Relaxed surfaces of Sc2Se3 (Fddd)

Miller indices refer to the conventional cell with roughly a = 7.7 Å, b = 10.9 Å, c = 23.1 Å. A slab's termination, or an adsorbate's site, needn't be the most stable one. Unless it was free, the lattice is the bulk crystal's, which may come from another functional.

A (010) slab with O added as an adsorbate (1 O, 16 Sc and 24 Se atoms), relaxed in r2SCAN with the first 20 atoms held:
41
Lattice="7.7237 0 0 -3.8619 11.5384 0 0 0 23.1196" pbc="T T F"
Se 1.091 6.83 5.875
Se 0.84 10.477 5.875
Se 1.084 2.868 6.19
Se 4.709 2.902 6.19
Se 4.743 6.831 6.226
Se -2.812 10.477 6.226
Sc 2.952 0.962 6.367
Sc 2.84 4.807 6.367
Sc -0.853 8.572 6.428
Sc 2.783 8.736 6.428
Sc 0.943 2.9 8.817
Sc 4.85 2.869 8.817
Sc 4.827 6.733 8.949
Sc -2.896 10.575 8.949
Se 2.871 0.981 8.958
Se 6.793 0.985 8.971
Se -1 4.784 8.971
Se 2.922 4.788 8.958
Se -0.995 8.647 9.019
Se 2.925 8.661 9.019
Sc 6.72 0.962 11.647
Se 0.953 2.849 11.577
Se 4.866 2.919 11.646
Se -2.942 10.555 11.641
Sc -0.938 4.784 11.685
Se 4.864 6.747 11.655
Se 0.94 6.768 11.663
Se 0.983 10.557 11.654
Sc 2.915 8.632 11.799
Sc -1.006 8.678 11.776
Sc 1.028 2.568 14.149
Sc 0.893 10.576 14.247
Sc 4.809 2.988 14.343
Sc 0.943 6.851 14.257
Se 6.703 0.956 14.411
Se -0.717 4.678 14.388
Se -0.914 8.685 14.416
Se 2.779 8.667 14.431
Se 3.062 1.051 14.769
Se 2.192 4.606 15.285
O 3.987 4.361 15.367

A (010) slab with S added as an adsorbate (1 S, 16 Sc and 24 Se atoms), relaxed in r2SCAN with the first 20 atoms held:
41
Lattice="7.7237 0 0 -3.8619 11.5384 0 0 0 23.1196" pbc="T T F"
Se 1.091 6.83 5.875
Se 0.84 10.477 5.875
Se 1.084 2.868 6.19
Se 4.709 2.902 6.19
Se 4.743 6.831 6.226
Se -2.812 10.477 6.226
Sc 2.952 0.962 6.367
Sc 2.84 4.807 6.367
Sc -0.853 8.572 6.428
Sc 2.783 8.736 6.428
Sc 0.943 2.9 8.817
Sc 4.85 2.869 8.817
Sc 4.827 6.733 8.949
Sc -2.896 10.575 8.949
Se 2.871 0.981 8.958
Se 6.793 0.985 8.971
Se -1 4.784 8.971
Se 2.922 4.788 8.958
Se -0.995 8.647 9.019
Se 2.925 8.661 9.019
Se 0.928 2.901 11.579
Se 4.854 2.885 11.627
Se -2.93 10.541 11.641
Sc 6.74 0.958 11.656
Sc -1.012 4.804 11.67
Se 0.939 6.74 11.689
Se 4.862 6.762 11.653
Se 1.009 10.54 11.7
Sc 2.911 8.634 11.814
Sc -0.972 8.676 11.817
S 2.929 1.025 14.025
Sc 0.979 2.872 14.14
Se 6.775 1.023 14.342
Sc 4.708 2.855 14.297
Sc 1.021 6.718 14.277
Se -0.94 4.718 14.395
Sc 0.934 10.572 14.354
Se -0.838 8.634 14.455
Se 2.784 8.645 14.457
Se 2.743 4.626 14.844
Se 3.699 0.968 16.115

A (010) slab with S added as an adsorbate (1 S, 16 Sc and 24 Se atoms), relaxed in r2SCAN with the first 20 atoms held:
41
Lattice="7.7237 0 0 -3.8619 11.5384 0 0 0 23.1196" pbc="T T F"
Se 1.091 6.83 5.875
Se 0.84 10.477 5.875
Se 1.084 2.868 6.19
Se 4.709 2.902 6.19
Se 4.743 6.831 6.226
Se -2.812 10.477 6.226
Sc 2.952 0.962 6.367
Sc 2.84 4.807 6.367
Sc -0.853 8.572 6.428
Sc 2.783 8.736 6.428
Sc 0.943 2.9 8.817
Sc 4.85 2.869 8.817
Sc 4.827 6.733 8.949
Sc -2.896 10.575 8.949
Se 2.871 0.981 8.958
Se 6.793 0.985 8.971
Se -1 4.784 8.971
Se 2.922 4.788 8.958
Se -0.995 8.647 9.019
Se 2.925 8.661 9.019
Se 0.919 2.912 11.583
Se 4.845 2.881 11.63
Se -2.924 10.541 11.64
Sc 6.734 0.962 11.651
Sc -1.03 4.806 11.664
Se 0.942 6.733 11.698
Se 4.865 6.765 11.651
Se 1.026 10.527 11.713
Sc 2.917 8.628 11.817
Sc -0.959 8.672 11.828
Se 2.794 0.903 14.035
Sc 0.895 2.94 14.145
Se 6.782 1.024 14.326
Sc 4.685 2.808 14.315
Sc 1.03 6.713 14.288
Se -1.004 4.75 14.396
Sc 0.977 10.558 14.38
Se -0.815 8.621 14.468
Se 2.814 8.619 14.462
Se 2.721 4.599 14.889
S 3.852 0.945 15.992

A (010) slab with S added as an adsorbate (1 S, 16 Sc and 24 Se atoms), relaxed in r2SCAN with the first 20 atoms held:
41
Lattice="7.7237 0 0 -3.8619 11.5384 0 0 0 23.1196" pbc="T T F"
Se 1.091 6.83 5.875
Se 0.84 10.477 5.875
Se 1.084 2.868 6.19
Se 4.709 2.902 6.19
Se 4.743 6.831 6.226
Se -2.812 10.477 6.226
Sc 2.952 0.962 6.367
Sc 2.84 4.807 6.367
Sc -0.853 8.572 6.428
Sc 2.783 8.736 6.428
Sc 0.943 2.9 8.817
Sc 4.85 2.869 8.817
Sc 4.827 6.733 8.949
Sc -2.896 10.575 8.949
Se 2.871 0.981 8.958
Se 6.793 0.985 8.971
Se -1 4.784 8.971
Se 2.922 4.788 8.958
Se -0.995 8.647 9.019
Se 2.925 8.661 9.019
Se 0.926 2.878 11.621
Se 4.852 2.893 11.608
Se 4.877 6.769 11.633
Se -2.922 10.551 11.637
Sc 6.746 0.956 11.693
Sc -0.966 4.816 11.688
Se 0.923 6.759 11.746
Sc -0.933 8.672 11.714
Se 0.976 10.563 11.739
Sc 2.899 8.64 11.788
Sc 1.053 2.809 14.218
Sc 4.702 2.975 14.202
S -1.1 8.858 14.263
Se 6.648 1.067 14.417
Se -0.908 4.739 14.41
Sc 1.038 6.753 14.402
Se 2.853 8.672 14.354
Sc 0.889 10.506 14.402
Se 3.012 1.086 14.783
Se 2.743 4.729 14.78
Se -0.076 8.497 16.181

A (010) slab with S added as an adsorbate (1 S, 16 Sc and 24 Se atoms), relaxed in r2SCAN with the first 20 atoms held:
41
Lattice="7.7237 0 0 -3.8619 11.5384 0 0 0 23.1196" pbc="T T F"
Se 1.091 6.83 5.875
Se 0.84 10.477 5.875
Se 1.084 2.868 6.19
Se 4.709 2.902 6.19
Se 4.743 6.831 6.226
Se -2.812 10.477 6.226
Sc 2.952 0.962 6.367
Sc 2.84 4.807 6.367
Sc -0.853 8.572 6.428
Sc 2.783 8.736 6.428
Sc 0.943 2.9 8.817
Sc 4.85 2.869 8.817
Sc 4.827 6.733 8.949
Sc -2.896 10.575 8.949
Se 2.871 0.981 8.958
Se 6.793 0.985 8.971
Se -1 4.784 8.971
Se 2.922 4.788 8.958
Se -0.995 8.647 9.019
Se 2.925 8.661 9.019
Sc -0.969 4.763 11.611
Se 4.869 6.757 11.643
Se -2.921 10.56 11.632
Se 0.977 10.562 11.623
Sc 6.755 1.001 11.666
Se 0.934 2.898 11.658
Se 4.85 2.919 11.657
Se 0.94 6.749 11.686
Sc -0.98 8.674 11.806
Sc 2.927 8.664 11.779
S -0.853 4.965 14.246
Sc 0.891 10.625 14.212
Se 6.692 0.975 14.301
Sc 1.119 6.827 14.27
Sc 1 2.869 14.353
Sc 4.764 2.974 14.352
Se -0.823 8.658 14.439
Se 2.824 8.757 14.409
Se 3.012 1.125 14.8
Se 2.765 4.752 14.79
Se -0.965 3.841 16.152

A (010) slab with S added as an adsorbate (1 S, 16 Sc and 24 Se atoms), relaxed in r2SCAN with the first 20 atoms held:
41
Lattice="7.7237 0 0 -3.8619 11.5384 0 0 0 23.1196" pbc="T T F"
Se 1.091 6.83 5.875
Se 0.84 10.477 5.875
Se 1.084 2.868 6.19
Se 4.709 2.902 6.19
Se 4.743 6.831 6.226
Se -2.812 10.477 6.226
Sc 2.952 0.962 6.367
Sc 2.84 4.807 6.367
Sc -0.853 8.572 6.428
Sc 2.783 8.736 6.428
Sc 0.943 2.9 8.817
Sc 4.85 2.869 8.817
Sc 4.827 6.733 8.949
Sc -2.896 10.575 8.949
Se 2.871 0.981 8.958
Se 6.793 0.985 8.971
Se -1 4.784 8.971
Se 2.922 4.788 8.958
Se -0.995 8.647 9.019
Se 2.925 8.661 9.019
Sc 6.724 0.966 11.645
Se 0.961 2.844 11.586
Se 4.862 2.915 11.647
Se -2.945 10.555 11.644
Sc -0.938 4.778 11.668
Se 4.863 6.749 11.655
Se 0.94 6.77 11.681
Se 0.983 10.56 11.663
Sc 2.91 8.631 11.809
Sc -1.008 8.677 11.778
Sc 1.033 2.611 14.172
Se -0.724 4.672 14.319
Sc 0.924 6.85 14.284
Sc 0.887 10.577 14.253
Se 6.702 0.985 14.413
Sc 4.83 2.961 14.351
Se -0.924 8.692 14.424
Se 2.767 8.672 14.442
Se 3.058 1.069 14.754
Se 2.123 4.654 15.454
S 4.275 4.65 16.001

A (010) slab (16 Sc and 24 Se atoms), relaxed in r2SCAN with the first 20 atoms held:
40
Lattice="7.7237 0 0 -3.8619 11.5384 0 0 0 23.1196" pbc="T T F"
Se 1.091 6.83 5.875
Se 0.84 10.477 5.875
Se 1.084 2.868 6.19
Se 4.709 2.902 6.19
Se 4.743 6.831 6.226
Se -2.812 10.477 6.226
Sc 2.952 0.962 6.367
Sc 2.84 4.807 6.367
Sc -0.853 8.572 6.428
Sc 2.783 8.736 6.428
Sc 0.943 2.9 8.817
Sc 4.85 2.869 8.817
Sc 4.827 6.733 8.949
Sc -2.896 10.575 8.949
Se 2.871 0.981 8.958
Se 6.793 0.985 8.971
Se -1 4.784 8.971
Se 2.922 4.788 8.958
Se -0.995 8.647 9.019
Se 2.925 8.661 9.019
Se 0.932 2.88 11.602
Se 4.853 2.893 11.601
Se 4.858 6.756 11.649
Se -2.934 10.554 11.649
Sc 6.755 0.966 11.672
Sc -0.969 4.807 11.671
Se 0.936 6.752 11.663
Se 0.988 10.56 11.662
Sc 2.915 8.64 11.805
Sc -0.991 8.671 11.803
Sc 1.074 2.808 14.196
Sc 4.708 2.971 14.195
Sc 1.014 6.736 14.255
Sc 0.905 10.58 14.254
Se 6.669 1.066 14.396
Se -0.889 4.713 14.394
Se -0.853 8.642 14.43
Se 2.773 8.675 14.431
Se 2.766 4.714 14.747
Se 3.018 1.067 14.752

A (010) slab with O added as an adsorbate (1 O, 16 Sc and 24 Se atoms), relaxed in RPBE with the first 20 atoms held:
41
Lattice="7.8629 0 0 -3.9314 11.7174 0 0 0 23.2926" pbc="T T F"
Se 6.732 1.095 5.861
Se -0.835 4.764 5.861
Se 3.042 1.089 6.249
Se 2.855 4.77 6.249
Se -0.843 8.8 6.215
Se 2.809 8.776 6.215
Sc 0.928 6.834 6.412
Sc 1.038 10.742 6.412
Sc 0.86 2.85 6.459
Sc 5.037 3.009 6.459
Sc -1.008 8.779 8.867
Sc 2.974 8.797 8.867
Sc 2.944 0.989 9.002
Sc 2.953 4.869 9.002
Se 1.023 6.865 9.02
Se 0.943 10.711 9.02
Se 1.028 2.924 9.082
Se 4.869 2.934 9.082
Se 4.869 6.872 9.053
Se -2.903 10.704 9.053
Se 2.89 1.008 11.725
Se 6.938 1.002 11.744
Se -1.029 8.799 11.723
Se 2.99 8.784 11.722
Se 3.028 4.815 11.756
Sc 4.912 6.846 11.802
Sc -2.951 10.744 11.794
Sc 0.999 2.95 11.915
Sc 4.929 2.862 11.93
Se -1.038 4.862 11.866
O 5.209 2.508 13.903
Sc 2.857 8.776 14.334
Sc -0.897 8.934 14.339
Sc 6.687 1.123 14.407
Se 0.854 2.947 14.543
Sc -0.813 5.015 14.495
Se -3.055 10.674 14.547
Se 5.005 6.975 14.553
Se 1.126 10.661 14.943
Se 0.83 7.034 15.047
Se 5.269 3.156 15.673

A (010) slab with O added as an adsorbate (1 O, 16 Sc and 24 Se atoms), relaxed in RPBE with the first 20 atoms held:
41
Lattice="7.8629 0 0 -3.9314 11.7174 0 0 0 23.2926" pbc="T T F"
Se 6.732 1.095 5.861
Se -0.835 4.764 5.861
Se 3.042 1.089 6.249
Se 2.855 4.77 6.249
Se -0.843 8.8 6.215
Se 2.809 8.776 6.215
Sc 0.928 6.834 6.412
Sc 1.038 10.742 6.412
Sc 0.86 2.85 6.459
Sc 5.037 3.009 6.459
Sc -1.008 8.779 8.867
Sc 2.974 8.797 8.867
Sc 2.944 0.989 9.002
Sc 2.953 4.869 9.002
Se 1.023 6.865 9.02
Se 0.943 10.711 9.02
Se 1.028 2.924 9.082
Se 4.869 2.934 9.082
Se 4.869 6.872 9.053
Se -2.903 10.704 9.053
Se 3.004 4.856 11.724
Sc 4.931 6.81 11.74
Se -1.035 8.805 11.727
Se 2.981 8.764 11.707
Se 2.907 1.012 11.754
Se -0.984 4.867 11.752
Sc -2.982 10.752 11.818
Se 6.907 1.015 11.877
Sc 4.923 2.935 11.944
Sc 1.014 2.928 11.959
Sc 2.924 8.501 14.303
Sc -1.019 8.819 14.338
Sc -0.874 4.894 14.375
Se 4.998 6.852 14.538
Se -3.091 10.559 14.548
Sc 6.795 1.137 14.578
Se 0.938 3.028 14.612
Se 5.024 3.137 14.563
Se 0.788 6.999 15.081
O 1.681 11.686 15.472
Se 1.169 9.922 15.684

A (010) slab with CO added as an adsorbate (1 C, 1 O, 16 Sc and 24 Se atoms), relaxed in RPBE with the first 20 atoms held:
42
Lattice="7.8629 0 0 -3.9314 11.7174 0 0 0 23.2926" pbc="T T F"
Se 6.732 1.095 5.861
Se -0.835 4.764 5.861
Se 3.042 1.089 6.249
Se 2.855 4.77 6.249
Se -0.843 8.8 6.215
Se 2.809 8.776 6.215
Sc 0.928 6.834 6.412
Sc 1.038 10.742 6.412
Sc 0.86 2.85 6.459
Sc 5.037 3.009 6.459
Sc -1.008 8.779 8.867
Sc 2.974 8.797 8.867
Sc 2.944 0.989 9.002
Sc 2.953 4.869 9.002
Se 1.023 6.865 9.02
Se 0.943 10.711 9.02
Se 1.028 2.924 9.082
Se 4.869 2.934 9.082
Se 4.869 6.872 9.053
Se -2.903 10.704 9.053
Se 2.904 1.011 11.744
Se 3 4.837 11.739
Se -1.039 8.795 11.712
Se 2.987 8.784 11.711
Se 6.929 1.012 11.786
Se -1.025 4.852 11.771
Sc 4.903 6.844 11.784
Sc -2.959 10.743 11.793
Sc 1.002 2.929 11.931
Sc 4.898 2.909 11.934
Sc 2.818 8.702 14.326
Sc -0.878 8.859 14.328
Sc 6.818 0.984 14.449
Sc -0.926 4.898 14.375
Se 4.996 6.944 14.541
Se 0.865 2.958 14.581
Se 5.052 2.965 14.599
Se -3.046 10.612 14.552
Se 1.115 10.616 14.918
Se 0.825 6.96 14.956
C 7.115 1.041 16.885
O 7.261 1.095 18.013

A (010) slab with CO added as an adsorbate (1 C, 1 O, 16 Sc and 24 Se atoms), relaxed in RPBE with the first 20 atoms held:
42
Lattice="7.8629 0 0 -3.9314 11.7174 0 0 0 23.2926" pbc="T T F"
Se 6.732 1.095 5.861
Se -0.835 4.764 5.861
Se 3.042 1.089 6.249
Se 2.855 4.77 6.249
Se -0.843 8.8 6.215
Se 2.809 8.776 6.215
Sc 0.928 6.834 6.412
Sc 1.038 10.742 6.412
Sc 0.86 2.85 6.459
Sc 5.037 3.009 6.459
Sc -1.008 8.779 8.867
Sc 2.974 8.797 8.867
Sc 2.944 0.989 9.002
Sc 2.953 4.869 9.002
Se 1.023 6.865 9.02
Se 0.943 10.711 9.02
Se 1.028 2.924 9.082
Se 4.869 2.934 9.082
Se 4.869 6.872 9.053
Se -2.903 10.704 9.053
Se 2.901 1.015 11.738
Se 2.993 4.845 11.74
Se -1.028 8.793 11.711
Se 2.995 8.783 11.71
Se 6.92 1.006 11.771
Se -1.025 4.852 11.791
Sc 4.911 6.846 11.791
Sc -2.944 10.729 11.788
Sc 1.006 2.941 11.929
Sc 4.888 2.92 11.926
Sc 2.827 8.708 14.331
Sc -0.86 8.868 14.331
Sc 6.823 0.97 14.379
Sc -0.937 4.873 14.406
Se 5.006 6.952 14.545
Se -3.041 10.629 14.541
Se 0.84 2.91 14.583
Se 5.046 2.93 14.577
Se 0.836 6.955 14.922
Se 1.133 10.619 14.944
O -1.205 4.835 17.819
C -1.309 4.857 18.955
